Relaxed structures: Fe6GaAl

In Fe6GaAl, one Al atom in 4 was replaced by Ge or Pb. All runs used one cell of 32 atoms, in which the atoms and the lattice relaxed.

Fe6GaAl (P4/mmm), spin-polarized, relaxed in r2SCAN:
{"group": "P4/mmm", "cell": {"a": 3.631, "c": 7.326}, "sites": [["Al", "1d", 0.5, 0.5, 0.5], ["Fe", "1a", 0, 0, 0], ["Fe", "1b", 0, 0, 0.5], ["Fe", "4i", 0, 0.5, 0.2502], ["Ga", "1c", 0.5, 0.5, 0]]}

Fe6GaAl (P4/mmm), spin-polarized, relaxed in r2SCAN+rVV10:
{"group": "P4/mmm", "cell": {"a": 3.621, "c": 7.3}, "sites": [["Al", "1d", 0.5, 0.5, 0.5], ["Fe", "1a", 0, 0, 0], ["Fe", "1b", 0, 0, 0.5], ["Fe", "4i", 0, 0.5, 0.2501], ["Ga", "1c", 0.5, 0.5, 0]]}

Ge substituting for Al in Fe6GaAl (P4/mmm), 1 in 4, spin-polarized, relaxed in r2SCAN:
{"group": "I4/mmm", "cell": {"a": 7.285, "c": 14.565}, "sites": [["Al", "2a", 0, 0, 0], ["Al", "4c", 0, 0.5, 0], ["Fe", "8f", 0.25, 0.25, 0.25], ["Fe", "8h", 0.25, 0.25, 0.5], ["Fe", "16n", 0, 0.2501, 0.3748], ["Fe", "16n", 0, 0.2505, 0.1247], ["Ga", "4d", 0, 0.5, 0.25], ["Ga", "4e", 0, 0, 0.2494], ["Ge", "2b", 0, 0, 0.5]]}

Ge substituting for Al in Fe6GaAl (P4/mmm), 1 in 4, spin-polarized, relaxed in PBEsol:
{"group": "I4/mmm", "cell": {"a": 7.188, "c": 14.43}, "sites": [["Al", "2a", 0, 0, 0], ["Al", "4c", 0, 0.5, 0], ["Fe", "8f", 0.25, 0.25, 0.25], ["Fe", "8h", 0.2493, 0.2493, 0.5], ["Fe", "16n", 0, 0.2495, 0.3746], ["Fe", "16n", 0, 0.2507, 0.1247], ["Ga", "4d", 0, 0.5, 0.25], ["Ga", "4e", 0, 0, 0.249], ["Ge", "2b", 0, 0, 0.5]]}

Ge substituting for Al in Fe6GaAl (P4/mmm), 1 in 4, spin-polarized, relaxed in r2SCAN+rVV10:
{"group": "I4/mmm", "cell": {"a": 7.262, "c": 14.519}, "sites": [["Al", "2a", 0, 0, 0], ["Al", "4c", 0, 0.5, 0], ["Fe", "8f", 0.25, 0.25, 0.25], ["Fe", "8h", 0.2499, 0.2499, 0.5], ["Fe", "16n", 0, 0.2501, 0.3748], ["Fe", "16n", 0, 0.2505, 0.1247], ["Ga", "4d", 0, 0.5, 0.25], ["Ga", "4e", 0, 0, 0.2494], ["Ge", "2b", 0, 0, 0.5]]}

Pb substituting for Al in Fe6GaAl (P4/mmm), 1 in 4, spin-polarized, relaxed in r2SCAN:
{"group": "I4/mmm", "cell": {"a": 7.343, "c": 14.723}, "sites": [["Al", "2a", 0, 0, 0], ["Al", "4c", 0, 0.5, 0], ["Fe", "8f", 0.25, 0.25, 0.25], ["Fe", "8h", 0.2416, 0.2416, 0], ["Fe", "16n", 0, 0.2479, 0.1265], ["Fe", "16n", 0, 0.2587, 0.3718], ["Ga", "4d", 0, 0.5, 0.25], ["Ga", "4e", 0, 0, 0.252], ["Pb", "2b", 0, 0, 0.5]]}

Pb substituting for Al in Fe6GaAl (P4/mmm), 1 in 4, spin-polarized, relaxed in PBEsol:
{"group": "I4/mmm", "cell": {"a": 7.248, "c": 14.56}, "sites": [["Al", "2a", 0, 0, 0], ["Al", "4c", 0, 0.5, 0], ["Fe", "8f", 0.25, 0.25, 0.25], ["Fe", "8h", 0.242, 0.242, 0], ["Fe", "16n", 0, 0.2483, 0.1264], ["Fe", "16n", 0, 0.2578, 0.3716], ["Ga", "4d", 0, 0.5, 0.25], ["Ga", "4e", 0, 0, 0.2515], ["Pb", "2b", 0, 0, 0.5]]}

Pb substituting for Al in Fe6GaAl (P4/mmm), 1 in 4, spin-polarized, relaxed in r2SCAN+rVV10:
{"group": "I4/mmm", "cell": {"a": 7.319, "c": 14.669}, "sites": [["Al", "2a", 0, 0, 0], ["Al", "4c", 0, 0.5, 0], ["Fe", "8f", 0.25, 0.25, 0.25], ["Fe", "8h", 0.2418, 0.2418, 0], ["Fe", "16n", 0, 0.248, 0.1266], ["Fe", "16n", 0, 0.2584, 0.3718], ["Ga", "4d", 0, 0.5, 0.25], ["Ga", "4e", 0, 0, 0.2519], ["Pb", "2b", 0, 0, 0.5]]}
